Relaxed structures from a DFT study of an adlayer of CH3 on Mo(110)

They can include metastable forms and reference structures, such as a clean host or a free molecule. Learned potentials proposed many of the starting structures, and made any amorphous part.

A slab (CH3Mo64), relaxed in rev-vdW-DF2 with the first 32 atoms held:
68
Lattice="10.9074 0 0 -3.6358 10.2836 0 0 0 25" pbc="T T F"
Mo 0 0 6
Mo 2.727 0 6
Mo 5.454 0 6
Mo 8.181 0 6
Mo -0.909 2.571 6
Mo 1.818 2.571 6
Mo 4.545 2.571 6
Mo 7.272 2.571 6
Mo -1.818 5.142 6
Mo 0.909 5.142 6
Mo 3.636 5.142 6
Mo 6.363 5.142 6
Mo -2.727 7.713 6
Mo 0 7.713 6
Mo 2.727 7.713 6
Mo 5.454 7.713 6
Mo 0.909 1.285 8.226
Mo 3.636 1.285 8.226
Mo 6.363 1.285 8.226
Mo 9.089 1.285 8.226
Mo 0 3.856 8.226
Mo 2.727 3.856 8.226
Mo 5.454 3.856 8.226
Mo 8.181 3.856 8.226
Mo -0.909 6.427 8.226
Mo 1.818 6.427 8.226
Mo 4.545 6.427 8.226
Mo 7.272 6.427 8.226
Mo -1.818 8.998 8.226
Mo 0.909 8.998 8.226
Mo 3.636 8.998 8.226
Mo 6.363 8.998 8.226
Mo 2.74 0.005 10.452
Mo 5.453 0.002 10.461
Mo 8.177 0.002 10.455
Mo 1.817 2.569 10.466
Mo 4.544 2.571 10.466
Mo 7.27 2.571 10.462
Mo 9.997 2.569 10.459
Mo 0.909 5.141 10.455
Mo 3.637 5.143 10.466
Mo 6.362 5.128 10.452
Mo 9.084 5.139 10.464
Mo -2.727 7.713 10.468
Mo 0.001 7.718 10.464
Mo 2.729 7.715 10.459
Mo 5.462 7.709 10.474
Mo -3.63 10.277 10.474
Mo 0.901 1.298 12.59
Mo 3.632 1.274 12.603
Mo 6.361 1.287 12.592
Mo 9.093 1.287 12.598
Mo 0.001 3.854 12.606
Mo 2.733 3.852 12.595
Mo 5.463 3.864 12.603
Mo 8.18 3.879 12.602
Mo -0.842 6.38 12.59
Mo 1.82 6.427 12.606
Mo 4.53 6.431 12.591
Mo 7.31 6.439 12.635
Mo -1.816 8.958 12.635
Mo 0.888 8.991 12.602
Mo 3.635 8.994 12.598
Mo 6.325 9.024 12.626
C 7.555 8.155 14.339
H 7.508 7.099 14.735
H -2.372 8.552 14.735
H 6.774 8.707 14.915

A slab (C4H12Mo64), relaxed in rev-vdW-DF2 with the first 32 atoms held:
80
Lattice="10.9074 0 0 -3.6358 10.2836 0 0 0 25" pbc="T T F"
Mo 0 0 6
Mo 2.727 0 6
Mo 5.454 0 6
Mo 8.181 0 6
Mo -0.909 2.571 6
Mo 1.818 2.571 6
Mo 4.545 2.571 6
Mo 7.272 2.571 6
Mo -1.818 5.142 6
Mo 0.909 5.142 6
Mo 3.636 5.142 6
Mo 6.363 5.142 6
Mo -2.727 7.713 6
Mo 0 7.713 6
Mo 2.727 7.713 6
Mo 5.454 7.713 6
Mo 0.909 1.285 8.226
Mo 3.636 1.285 8.226
Mo 6.363 1.285 8.226
Mo 9.089 1.285 8.226
Mo 0 3.856 8.226
Mo 2.727 3.856 8.226
Mo 5.454 3.856 8.226
Mo 8.181 3.856 8.226
Mo -0.909 6.427 8.226
Mo 1.818 6.427 8.226
Mo 4.545 6.427 8.226
Mo 7.272 6.427 8.226
Mo -1.818 8.998 8.226
Mo 0.909 8.998 8.226
Mo 3.636 8.998 8.226
Mo 6.363 8.998 8.226
Mo -1.803 5.131 10.426
Mo 3.637 5.143 10.428
Mo 1.827 10.277 10.429
Mo 7.271 10.282 10.428
Mo 2.726 0 10.483
Mo -0.909 2.57 10.473
Mo 1.822 2.568 10.464
Mo 4.545 2.572 10.483
Mo 7.268 2.567 10.462
Mo 0.91 5.142 10.473
Mo 6.362 5.136 10.481
Mo -2.721 7.715 10.481
Mo 0.002 7.718 10.462
Mo 2.733 7.717 10.477
Mo 5.455 7.712 10.461
Mo 4.543 10.277 10.477
Mo 0.921 1.307 12.641
Mo 3.664 1.266 12.611
Mo 6.387 1.301 12.64
Mo 9.168 1.265 12.58
Mo 2.711 3.837 12.641
Mo 8.17 3.825 12.648
Mo -0.079 3.912 12.601
Mo 5.434 3.894 12.622
Mo -0.883 6.447 12.648
Mo 1.863 6.36 12.58
Mo 4.576 6.443 12.644
Mo 7.314 6.397 12.575
Mo -1.86 9.004 12.622
Mo 0.903 8.97 12.64
Mo 3.588 9.032 12.63
Mo 6.358 8.964 12.644
C 2.442 2.13 14.348
C 6.645 3.02 14.359
C -0.632 8.153 14.359
C 4.812 8.167 14.358
H 1.451 1.738 14.728
H 6.603 1.956 14.737
H 2.48 3.195 14.73
H 4.769 7.104 14.742
H 0.358 8.548 14.736
H 5.799 8.562 14.741
H 7.628 3.416 14.751
H -0.678 7.095 14.751
H 5.869 3.564 14.948
H -1.403 8.704 14.949
H 3.208 1.588 14.95
H 4.042 8.712 14.953

A slab (C4H12Mo64), relaxed in rev-vdW-DF2 with the first 32 atoms held:
80
Lattice="10.9074 0 0 -3.6358 10.2836 0 0 0 25" pbc="T T F"
Mo 0 0 6
Mo 2.727 0 6
Mo 5.454 0 6
Mo 8.181 0 6
Mo -0.909 2.571 6
Mo 1.818 2.571 6
Mo 4.545 2.571 6
Mo 7.272 2.571 6
Mo -1.818 5.142 6
Mo 0.909 5.142 6
Mo 3.636 5.142 6
Mo 6.363 5.142 6
Mo -2.727 7.713 6
Mo 0 7.713 6
Mo 2.727 7.713 6
Mo 5.454 7.713 6
Mo 0.909 1.285 8.226
Mo 3.636 1.285 8.226
Mo 6.363 1.285 8.226
Mo 9.089 1.285 8.226
Mo 0 3.856 8.226
Mo 2.727 3.856 8.226
Mo 5.454 3.856 8.226
Mo 8.181 3.856 8.226
Mo -0.909 6.427 8.226
Mo 1.818 6.427 8.226
Mo 4.545 6.427 8.226
Mo 7.272 6.427 8.226
Mo -1.818 8.998 8.226
Mo 0.909 8.998 8.226
Mo 3.636 8.998 8.226
Mo 6.363 8.998 8.226
Mo 0.003 0.011 10.461
Mo 5.457 0.011 10.461
Mo 1.811 2.564 10.474
Mo 4.54 2.569 10.464
Mo 7.264 2.565 10.474
Mo 9.994 2.568 10.464
Mo -1.811 5.128 10.452
Mo 3.643 5.128 10.452
Mo 0.902 5.156 10.452
Mo 6.356 5.155 10.452
Mo -2.72 7.719 10.474
Mo 0.005 7.715 10.465
Mo 2.735 7.72 10.475
Mo 5.459 7.715 10.464
Mo -0.912 10.272 10.461
Mo 4.542 10.273 10.461
Mo 0.953 1.265 12.63
Mo 3.634 1.346 12.627
Mo 6.406 1.267 12.631
Mo 9.088 1.347 12.627
Mo -0.025 3.851 12.642
Mo 2.689 3.901 12.588
Mo 5.429 3.85 12.641
Mo 8.144 3.902 12.588
Mo -0.883 6.432 12.642
Mo 1.856 6.381 12.588
Mo 4.57 6.433 12.641
Mo 7.31 6.382 12.587
Mo 0.911 8.937 12.626
Mo 6.366 8.936 12.626
Mo -1.861 9.018 12.631
Mo 3.594 9.017 12.63
C -0.272 2.134 14.353
C 5.182 2.135 14.354
C 4.819 8.148 14.352
C -0.636 8.15 14.353
H 4.199 1.737 14.74
H 9.653 1.736 14.74
H 0.348 8.548 14.74
H 5.804 8.545 14.737
H -0.219 3.184 14.759
H 5.233 3.187 14.758
H -0.688 7.099 14.759
H 4.768 7.097 14.757
H 0.511 1.571 14.92
H 5.964 1.573 14.923
H -1.418 8.711 14.922
H 4.039 8.71 14.924

A slab (C4H12Mo64), relaxed in rev-vdW-DF2 with the first 32 atoms held:
80
Lattice="10.9074 0 0 -3.6358 10.2836 0 0 0 25" pbc="T T F"
Mo 0 0 6
Mo 2.727 0 6
Mo 5.454 0 6
Mo 8.181 0 6
Mo -0.909 2.571 6
Mo 1.818 2.571 6
Mo 4.545 2.571 6
Mo 7.272 2.571 6
Mo -1.818 5.142 6
Mo 0.909 5.142 6
Mo 3.636 5.142 6
Mo 6.363 5.142 6
Mo -2.727 7.713 6
Mo 0 7.713 6
Mo 2.727 7.713 6
Mo 5.454 7.713 6
Mo 0.909 1.285 8.226
Mo 3.636 1.285 8.226
Mo 6.363 1.285 8.226
Mo 9.089 1.285 8.226
Mo 0 3.856 8.226
Mo 2.727 3.856 8.226
Mo 5.454 3.856 8.226
Mo 8.181 3.856 8.226
Mo -0.909 6.427 8.226
Mo 1.818 6.427 8.226
Mo 4.545 6.427 8.226
Mo 7.272 6.427 8.226
Mo -1.818 8.998 8.226
Mo 0.909 8.998 8.226
Mo 3.636 8.998 8.226
Mo 6.363 8.998 8.226
Mo 1.83 2.562 10.431
Mo 7.284 2.562 10.431
Mo 0.012 7.704 10.431
Mo 5.466 7.704 10.431
Mo 2.732 0.003 10.48
Mo 8.186 0.003 10.48
Mo 4.544 2.565 10.48
Mo 9.998 2.565 10.48
Mo -1.816 5.141 10.461
Mo 0.914 5.145 10.48
Mo 3.638 5.141 10.461
Mo 6.368 5.144 10.48
Mo 2.726 7.707 10.48
Mo 8.18 7.707 10.48
Mo -3.634 10.282 10.461
Mo 1.82 10.282 10.461
Mo 0.905 1.248 12.642
Mo 6.359 1.248 12.642
Mo 3.596 1.314 12.634
Mo 9.05 1.314 12.634
Mo 0.043 3.827 12.571
Mo 5.496 3.826 12.571
Mo 2.761 3.873 12.642
Mo 8.214 3.873 12.642
Mo -0.913 6.39 12.642
Mo 4.541 6.39 12.642
Mo 1.778 6.455 12.634
Mo 7.232 6.455 12.634
Mo -1.776 8.968 12.571
Mo 0.942 9.014 12.642
Mo 3.678 8.968 12.571
Mo 6.396 9.014 12.642
C 4.82 0.448 14.359
C 10.274 0.449 14.36
C 3.002 5.59 14.358
C 8.456 5.59 14.359
H 0.352 0.846 14.745
H 5.805 0.845 14.744
H 2.958 4.528 14.743
H 8.411 4.528 14.744
H -1.466 5.987 14.744
H 3.988 5.987 14.743
H 1.138 9.671 14.745
H 6.592 9.671 14.745
H 4.045 0.996 14.947
H 9.498 0.996 14.948
H 2.228 6.138 14.947
H 7.681 6.138 14.947

A slab (C4H12Mo64), relaxed in rev-vdW-DF2 with the first 32 atoms held:
80
Lattice="10.9074 0 0 -3.6358 10.2836 0 0 0 25" pbc="T T F"
Mo 0 0 6
Mo 2.727 0 6
Mo 5.454 0 6
Mo 8.181 0 6
Mo -0.909 2.571 6
Mo 1.818 2.571 6
Mo 4.545 2.571 6
Mo 7.272 2.571 6
Mo -1.818 5.142 6
Mo 0.909 5.142 6
Mo 3.636 5.142 6
Mo 6.363 5.142 6
Mo -2.727 7.713 6
Mo 0 7.713 6
Mo 2.727 7.713 6
Mo 5.454 7.713 6
Mo 0.909 1.285 8.226
Mo 3.636 1.285 8.226
Mo 6.363 1.285 8.226
Mo 9.089 1.285 8.226
Mo 0 3.856 8.226
Mo 2.727 3.856 8.226
Mo 5.454 3.856 8.226
Mo 8.181 3.856 8.226
Mo -0.909 6.427 8.226
Mo 1.818 6.427 8.226
Mo 4.545 6.427 8.226
Mo 7.272 6.427 8.226
Mo -1.818 8.998 8.226
Mo 0.909 8.998 8.226
Mo 3.636 8.998 8.226
Mo 6.363 8.998 8.226
Mo 7.287 2.569 10.449
Mo 6.359 5.133 10.449
Mo 0.006 0.003 10.481
Mo 2.749 0.002 10.455
Mo 8.169 0 10.453
Mo -0.909 2.57 10.465
Mo 1.808 2.565 10.461
Mo 4.543 2.561 10.473
Mo -1.815 5.144 10.469
Mo 3.636 5.138 10.464
Mo 0.917 5.153 10.458
Mo -2.726 7.717 10.464
Mo -0.005 7.708 10.45
Mo 2.73 7.708 10.476
Mo 5.477 7.713 10.458
Mo 1.818 10.28 10.46
Mo 6.369 1.25 12.636
Mo 0.946 1.272 12.616
Mo 3.608 1.319 12.633
Mo 9.086 1.309 12.639
Mo -0.047 3.842 12.626
Mo 5.516 3.835 12.589
Mo 2.785 3.871 12.627
Mo 8.124 3.909 12.604
Mo -0.849 6.367 12.599
Mo 4.526 6.394 12.632
Mo 7.283 6.435 12.643
Mo 1.79 6.451 12.636
Mo -1.835 8.962 12.627
Mo 0.929 9.011 12.634
Mo 3.694 8.972 12.587
Mo 6.337 9.004 12.619
C -0.278 2.136 14.345
C 4.84 0.448 14.354
C 3.009 5.585 14.359
C 7.557 8.138 14.352
H 5.822 0.843 14.747
H -0.226 3.195 14.736
H 2.972 4.518 14.732
H 7.514 7.082 14.748
H -2.363 8.535 14.734
H 1.155 9.675 14.746
H 9.655 1.74 14.753
H 3.991 5.981 14.75
H 4.058 1.005 14.925
H 0.519 1.585 14.905
H 2.228 6.123 14.948
H 6.777 8.69 14.93

A slab (C6H18Mo64), relaxed in rev-vdW-DF2 with the first 32 atoms held:
88
Lattice="10.9074 0 0 -3.6358 10.2836 0 0 0 25" pbc="T T F"
Mo 0 0 6
Mo 2.727 0 6
Mo 5.454 0 6
Mo 8.181 0 6
Mo -0.909 2.571 6
Mo 1.818 2.571 6
Mo 4.545 2.571 6
Mo 7.272 2.571 6
Mo -1.818 5.142 6
Mo 0.909 5.142 6
Mo 3.636 5.142 6
Mo 6.363 5.142 6
Mo -2.727 7.713 6
Mo 0 7.713 6
Mo 2.727 7.713 6
Mo 5.454 7.713 6
Mo 0.909 1.285 8.226
Mo 3.636 1.285 8.226
Mo 6.363 1.285 8.226
Mo 9.089 1.285 8.226
Mo 0 3.856 8.226
Mo 2.727 3.856 8.226
Mo 5.454 3.856 8.226
Mo 8.181 3.856 8.226
Mo -0.909 6.427 8.226
Mo 1.818 6.427 8.226
Mo 4.545 6.427 8.226
Mo 7.272 6.427 8.226
Mo -1.818 8.998 8.226
Mo 0.909 8.998 8.226
Mo 3.636 8.998 8.226
Mo 6.363 8.998 8.226
Mo 1.81 2.543 10.446
Mo 7.264 2.543 10.446
Mo 0.005 0.004 10.459
Mo 5.459 0.004 10.459
Mo 4.537 2.572 10.463
Mo 9.99 2.572 10.463
Mo -1.807 5.14 10.463
Mo 3.646 5.139 10.463
Mo 0.911 5.159 10.458
Mo 6.364 5.159 10.459
Mo -2.712 7.715 10.491
Mo 0.009 7.715 10.467
Mo 2.742 7.715 10.491
Mo 5.462 7.714 10.468
Mo -0.907 10.271 10.464
Mo 4.547 10.271 10.464
Mo 0.963 1.261 12.63
Mo 6.417 1.262 12.63
Mo 3.636 1.366 12.62
Mo 9.09 1.366 12.62
Mo 0.016 3.813 12.611
Mo 5.47 3.813 12.611
Mo 2.721 3.899 12.609
Mo 8.175 3.898 12.609
Mo 1.814 6.4 12.624
Mo 7.268 6.4 12.624
Mo 0.924 8.935 12.627
Mo 6.378 8.935 12.627
Mo -1.862 9.027 12.632
Mo 3.592 9.027 12.633
Mo -0.873 6.387 12.705
Mo 4.581 6.388 12.705
C -0.252 2.131 14.358
C 5.201 2.131 14.357
C 2.901 5.447 14.402
C 8.356 5.447 14.402
C -0.567 8.306 14.384
C 4.887 8.305 14.384
H 4.206 1.749 14.732
H 9.661 1.749 14.733
H -0.197 3.193 14.737
H 5.256 3.194 14.737
H 2.733 4.378 14.735
H 8.189 4.378 14.736
H 0.378 8.826 14.728
H 5.832 8.824 14.728
H 0.516 1.574 14.946
H 5.969 1.574 14.945
H -1.575 5.715 14.866
H 3.876 5.715 14.867
H 2.117 6.034 14.939
H 7.572 6.034 14.94
H -0.531 7.333 14.916
H 4.922 7.331 14.914
H -1.399 8.892 14.861
H 4.055 8.889 14.862

A slab (C6H18Mo64), relaxed in rev-vdW-DF2 with the first 32 atoms held:
88
Lattice="10.9074 0 0 -3.6358 10.2836 0 0 0 25" pbc="T T F"
Mo 0 0 6
Mo 2.727 0 6
Mo 5.454 0 6
Mo 8.181 0 6
Mo -0.909 2.571 6
Mo 1.818 2.571 6
Mo 4.545 2.571 6
Mo 7.272 2.571 6
Mo -1.818 5.142 6
Mo 0.909 5.142 6
Mo 3.636 5.142 6
Mo 6.363 5.142 6
Mo -2.727 7.713 6
Mo 0 7.713 6
Mo 2.727 7.713 6
Mo 5.454 7.713 6
Mo 0.909 1.285 8.226
Mo 3.636 1.285 8.226
Mo 6.363 1.285 8.226
Mo 9.089 1.285 8.226
Mo 0 3.856 8.226
Mo 2.727 3.856 8.226
Mo 5.454 3.856 8.226
Mo 8.181 3.856 8.226
Mo -0.909 6.427 8.226
Mo 1.818 6.427 8.226
Mo 4.545 6.427 8.226
Mo 7.272 6.427 8.226
Mo -1.818 8.998 8.226
Mo 0.909 8.998 8.226
Mo 3.636 8.998 8.226
Mo 6.363 8.998 8.226
Mo 8.179 0.001 10.465
Mo -0.909 2.574 10.462
Mo 1.817 2.556 10.453
Mo 4.536 2.577 10.468
Mo 7.277 2.563 10.453
Mo -1.813 5.138 10.466
Mo 0.912 5.14 10.5
Mo 3.65 5.148 10.453
Mo 6.373 5.159 10.459
Mo -2.709 7.7 10.49
Mo 0.005 7.71 10.466
Mo 2.724 7.712 10.462
Mo 5.463 7.727 10.46
Mo -0.922 10.268 10.459
Mo 1.827 10.281 10.452
Mo 7.261 10.269 10.459
Mo 0.992 1.297 12.62
Mo 3.684 1.317 12.599
Mo 6.349 1.295 12.626
Mo 9.031 1.289 12.62
Mo 0.001 3.848 12.629
Mo 5.44 3.8 12.599
Mo 8.238 3.851 12.627
Mo 4.563 6.345 12.619
Mo 1.826 6.428 12.629
Mo 7.211 6.439 12.634
Mo 0.933 8.945 12.627
Mo 6.397 8.974 12.629
Mo -1.849 9.052 12.634
Mo 3.613 9.052 12.619
Mo 2.669 3.897 12.705
Mo -0.885 6.41 12.708
C 5.186 2.118 14.383
C 1.082 2.888 14.404
C 8.324 5.464 14.383
C 3.092 5.73 14.405
C -0.558 8.326 14.383
C 5.18 9.834 14.351
H 8.86 0.611 14.735
H 4.178 1.731 14.723
H 0.928 1.809 14.717
H 5.215 3.196 14.723
H 8.168 4.396 14.728
H 4.06 6.234 14.717
H 0.396 8.83 14.728
H 4.194 9.439 14.735
H 2.017 3.178 14.928
H 0.255 3.447 14.912
H 3.132 4.751 14.926
H -1.64 5.763 14.89
H 7.503 6.044 14.881
H 2.291 6.321 14.916
H -0.526 7.337 14.889
H -1.379 8.907 14.881
H 5.96 9.283 14.933
H 5.928 1.592 15.026

A slab (C6H18Mo64), relaxed in rev-vdW-DF2 with the first 32 atoms held:
88
Lattice="10.9074 0 0 -3.6358 10.2836 0 0 0 25" pbc="T T F"
Mo 0 0 6
Mo 2.727 0 6
Mo 5.454 0 6
Mo 8.181 0 6
Mo -0.909 2.571 6
Mo 1.818 2.571 6
Mo 4.545 2.571 6
Mo 7.272 2.571 6
Mo -1.818 5.142 6
Mo 0.909 5.142 6
Mo 3.636 5.142 6
Mo 6.363 5.142 6
Mo -2.727 7.713 6
Mo 0 7.713 6
Mo 2.727 7.713 6
Mo 5.454 7.713 6
Mo 0.909 1.285 8.226
Mo 3.636 1.285 8.226
Mo 6.363 1.285 8.226
Mo 9.089 1.285 8.226
Mo 0 3.856 8.226
Mo 2.727 3.856 8.226
Mo 5.454 3.856 8.226
Mo 8.181 3.856 8.226
Mo -0.909 6.427 8.226
Mo 1.818 6.427 8.226
Mo 4.545 6.427 8.226
Mo 7.272 6.427 8.226
Mo -1.818 8.998 8.226
Mo 0.909 8.998 8.226
Mo 3.636 8.998 8.226
Mo 6.363 8.998 8.226
Mo 5.459 0 10.454
Mo 8.181 0.005 10.464
Mo -0.902 2.575 10.461
Mo 1.821 2.559 10.461
Mo 4.531 2.575 10.464
Mo 7.271 2.583 10.486
Mo 0.909 5.129 10.487
Mo 3.649 5.138 10.465
Mo 9.083 5.138 10.461
Mo 6.359 5.154 10.461
Mo -2.718 7.718 10.463
Mo 0 7.707 10.464
Mo 2.722 7.713 10.454
Mo 5.472 7.729 10.457
Mo -0.927 10.267 10.457
Mo 7.263 10.279 10.463
Mo 0.989 1.301 12.622
Mo 3.673 1.319 12.603
Mo 6.339 1.281 12.624
Mo 9.028 1.271 12.626
Mo 8.228 3.821 12.635
Mo -0.048 3.892 12.635
Mo -0.847 6.442 12.626
Mo 1.841 6.432 12.624
Mo 4.508 6.394 12.603
Mo 7.192 6.412 12.622
Mo 0.934 8.948 12.623
Mo -1.85 9.037 12.629
Mo 3.612 9.048 12.623
Mo 6.395 8.96 12.63
Mo 5.482 3.824 12.695
Mo 2.698 3.889 12.694
C 5.096 1.94 14.422
C 1.08 2.915 14.383
C 7.099 4.798 14.383
C 3.086 5.771 14.421
C -0.623 8.182 14.352
C 5.168 9.815 14.352
H 8.846 0.59 14.74
H 4.131 1.433 14.729
H 0.91 1.845 14.716
H 7.269 5.867 14.716
H 4.052 6.276 14.728
H -0.665 7.123 14.74
H 0.363 8.58 14.733
H 4.182 9.417 14.734
H 5.038 2.94 14.9
H 2 3.211 14.927
H 0.241 3.492 14.858
H 7.934 4.22 14.861
H 6.175 4.504 14.922
H 3.144 4.769 14.897
H -1.403 8.736 14.93
H 5.947 9.261 14.931
H 5.892 1.373 14.962
H 2.291 6.336 14.963

A slab (C6H18Mo64), relaxed in rev-vdW-DF2 with the first 32 atoms held:
88
Lattice="10.9074 0 0 -3.6358 10.2836 0 0 0 25" pbc="T T F"
Mo 0 0 6
Mo 2.727 0 6
Mo 5.454 0 6
Mo 8.181 0 6
Mo -0.909 2.571 6
Mo 1.818 2.571 6
Mo 4.545 2.571 6
Mo 7.272 2.571 6
Mo -1.818 5.142 6
Mo 0.909 5.142 6
Mo 3.636 5.142 6
Mo 6.363 5.142 6
Mo -2.727 7.713 6
Mo 0 7.713 6
Mo 2.727 7.713 6
Mo 5.454 7.713 6
Mo 0.909 1.285 8.226
Mo 3.636 1.285 8.226
Mo 6.363 1.285 8.226
Mo 9.089 1.285 8.226
Mo 0 3.856 8.226
Mo 2.727 3.856 8.226
Mo 5.454 3.856 8.226
Mo 8.181 3.856 8.226
Mo -0.909 6.427 8.226
Mo 1.818 6.427 8.226
Mo 4.545 6.427 8.226
Mo 7.272 6.427 8.226
Mo -1.818 8.998 8.226
Mo 0.909 8.998 8.226
Mo 3.636 8.998 8.226
Mo 6.363 8.998 8.226
Mo 1.806 2.548 10.448
Mo 6.375 5.164 10.447
Mo 10.89 0.004 10.489
Mo 7.273 2.549 10.456
Mo 4.537 2.569 10.457
Mo 9.988 2.575 10.469
Mo -1.808 5.137 10.469
Mo 3.643 5.143 10.457
Mo 0.907 5.163 10.456
Mo -2.71 7.708 10.489
Mo 0.004 7.714 10.469
Mo 2.72 7.716 10.461
Mo 5.458 7.726 10.463
Mo -0.913 10.27 10.463
Mo 1.824 10.28 10.461
Mo 4.54 10.282 10.468
Mo 0.974 1.271 12.637
Mo 6.363 1.297 12.625
Mo 3.625 1.367 12.617
Mo 0.007 3.82 12.618
Mo 5.469 3.799 12.604
Mo 2.711 3.913 12.604
Mo 8.172 3.892 12.619
Mo 4.555 6.345 12.617
Mo 1.816 6.415 12.625
Mo 7.207 6.44 12.637
Mo 0.931 8.947 12.627
Mo -1.85 9.034 12.635
Mo 3.611 9.049 12.626
Mo 6.395 8.961 12.635
Mo 9.063 1.327 12.698
Mo -0.883 6.385 12.698
C 5.169 2.142 14.367
C -0.147 2.245 14.391
C 8.325 5.467 14.392
C 3.01 5.57 14.368
C -0.557 8.327 14.389
C 5.101 9.667 14.389
H 4.162 1.772 14.724
H 5.223 3.212 14.727
H 0.021 3.306 14.743
H 8.156 4.405 14.743
H 2.956 4.5 14.729
H 4.016 5.942 14.724
H 0.388 8.84 14.74
H 4.156 9.151 14.738
H 8.692 0.373 14.889
H 0.654 1.647 14.897
H 9.8 1.958 14.874
H -1.624 5.755 14.877
H 7.521 6.063 14.897
H -0.513 7.335 14.888
H -1.387 8.894 14.886
H 5.931 9.099 14.886
H 5.918 1.596 14.986
H 2.261 6.116 14.986

A slab (C8H24Mo64), relaxed in rev-vdW-DF2 with the first 32 atoms held:
96
Lattice="10.9074 0 0 -3.6358 10.2836 0 0 0 25" pbc="T T F"
Mo 0 0 6
Mo 2.727 0 6
Mo 5.454 0 6
Mo 8.181 0 6
Mo -0.909 2.571 6
Mo 1.818 2.571 6
Mo 4.545 2.571 6
Mo 7.272 2.571 6
Mo -1.818 5.142 6
Mo 0.909 5.142 6
Mo 3.636 5.142 6
Mo 6.363 5.142 6
Mo -2.727 7.713 6
Mo 0 7.713 6
Mo 2.727 7.713 6
Mo 5.454 7.713 6
Mo 0.909 1.285 8.226
Mo 3.636 1.285 8.226
Mo 6.363 1.285 8.226
Mo 9.089 1.285 8.226
Mo 0 3.856 8.226
Mo 2.727 3.856 8.226
Mo 5.454 3.856 8.226
Mo 8.181 3.856 8.226
Mo -0.909 6.427 8.226
Mo 1.818 6.427 8.226
Mo 4.545 6.427 8.226
Mo 7.272 6.427 8.226
Mo -1.818 8.998 8.226
Mo 0.909 8.998 8.226
Mo 3.636 8.998 8.226
Mo 6.363 8.998 8.226
Mo 2.721 0.021 10.441
Mo 8.2 0.001 10.44
Mo 5.44 0.017 10.469
Mo 1.827 2.543 10.455
Mo -0.905 2.574 10.457
Mo 4.554 2.581 10.469
Mo 7.268 2.562 10.451
Mo 3.608 5.141 10.473
Mo 9.088 5.136 10.465
Mo 0.893 5.151 10.482
Mo 6.369 5.153 10.456
Mo -2.705 7.713 10.466
Mo 0.01 7.707 10.485
Mo 2.724 7.72 10.463
Mo 5.448 7.698 10.456
Mo 7.264 10.27 10.453
Mo 9.061 1.236 12.629
Mo 0.952 1.317 12.604
Mo 6.382 1.3 12.585
Mo -0.01 3.834 12.587
Mo 5.461 3.804 12.623
Mo 2.712 3.941 12.612
Mo 8.213 3.866 12.613
Mo 4.608 6.426 12.649
Mo 7.178 6.42 12.625
Mo -1.85 8.933 12.608
Mo 3.598 8.96 12.604
Mo 0.896 9.051 12.565
Mo 6.347 9.053 12.636
Mo 3.577 1.296 12.761
Mo 1.848 6.403 12.764
Mo -0.952 6.453 12.754
C 5.387 2.132 14.429
C -1.193 4.47 14.405
C 2.045 8.377 14.396
C 2.196 1.329 14.645
C 5.78 6.223 14.603
C -1.46 7.728 14.645
C 5.718 10.083 14.573
H 1.065 1.256 14.712
H 2.767 4.102 14.726
H 8.712 4.054 14.73
C 2.405 5.17 14.65
H -1.823 8.799 14.717
H 9.279 0.912 14.774
H 5.457 3.183 14.814
H 6.872 6.43 14.792
H 3.014 8.779 14.79
H 1.265 9.078 14.8
H 6.26 1.605 14.892
H 4.484 1.707 14.909
H -0.443 3.792 14.884
H -1.105 5.442 14.923
H 1.891 7.42 14.928
H 5.59 5.276 15.134
H 5.267 7.041 15.145
H 4.857 9.646 15.105
H 6.641 9.792 15.116
H 2.543 0.449 15.214
H 2.411 2.229 15.242
H 1.475 5.182 15.245
H 3.186 5.716 15.204
H -2.22 7.191 15.235
H -0.519 7.73 15.222
